Relaxed crystal structures

CaB2O4 (Pa-3), relaxed in r2SCAN:
{"group": "Pa-3", "cell": {"a": 8.997}, "sites": [["Ca", "4a", 0, 0, 0], ["Ca", "8c", 0.3732, 0.3732, 0.3732], ["B", "24d", 0.1196, 0.1906, 0.3461], ["O", "24d", 0.3337, 0.2695, 0.1212], ["O", "24d", 0.0908, 0.2824, 0.0069]]}
